Computed properties of CsKAgF5 (Pmm2)

This crystal was built from Cs2AgF5 (P4/mmm; itself a constructed crystal) by making a 2 + 2 superlattice of Cs and K (100) planes (on the ordered crystal's own axes).

The geometry is from r2SCAN (VASP, 520 eV cutoff) under symmetry constraints. Values from PBEsol (VASP) and the machine-learned potential PET-MAD-S 1.6 follow a separate relaxation.

Computing times, on virtual CPUs of a shared Intel Xeon server
Method | k-points | One run
r2SCAN (VASP) | 7×5×3 | not given
r2SCAN (GPAW) | 7×5×3 | 6.6 min on 8 CPUs
PBEsol (VASP) | 7×5×3 | not given
PET-MAD-S 1.6 | n/a | under 1 s on 1 CPU
One run is the wall time to compute the 16-atom cell from scratch, at fixed geometry with those k-points, plus any analysis of its bands, orbitals and charges, which differs between methods.

A machine-learned potential finds that this structure, once disturbed, distorts and gains at least 9 meV per atom. The density of states is a broadened average over interpolated bands, and can be 20% or more from the value at the Fermi level itself.

data_CsKAgF5
_symmetry_space_group_name_H-M 'Pmm2'
_symmetry_Int_Tables_number 25
_cell_length_a 4.299
_cell_length_b 6.135
_cell_length_c 12.18
_cell_angle_alpha 90
_cell_angle_beta 90
_cell_angle_gamma 90
loop_
_atom_site_label
_atom_site_fract_x
_atom_site_fract_y
_atom_site_fract_z
F1 0.5 0 0.9836
F2 0.5 0 0.5164
F3 0 0.2345 0.8714
F4 0 0.2303 0.3939
F5 0 0.2241 0.6345
F6 0 0.2411 0.1
Ag1 0 0 0.9869
Ag2 0 0 0.5131
K1 0.5 0.5 0.9857
Cs1 0.5 0.5 0.5157
K2 0.5 0 0.7507
Cs2 0.5 0 0.2484

At 0 K, PET-MAD-S 1.6 finds it unstable, with imaginary vibration in a supercell of 64 atoms (down to 67i cm⁻¹).

Property | r2SCAN | PBEsol | PET-MAD-S 1.6
Formation energy (eV/atom) | −2.147 | −1.973 | −2.150
Volume per atom (Å³) | 20.08 | 19.93 | 20.06
Density of states within 0.4 eV of E_F (states/eV per atom) | 0.44 | 0.44 | n/a

It has no band gap in r2SCAN, and the states at the Fermi level are mainly Ag d and F p.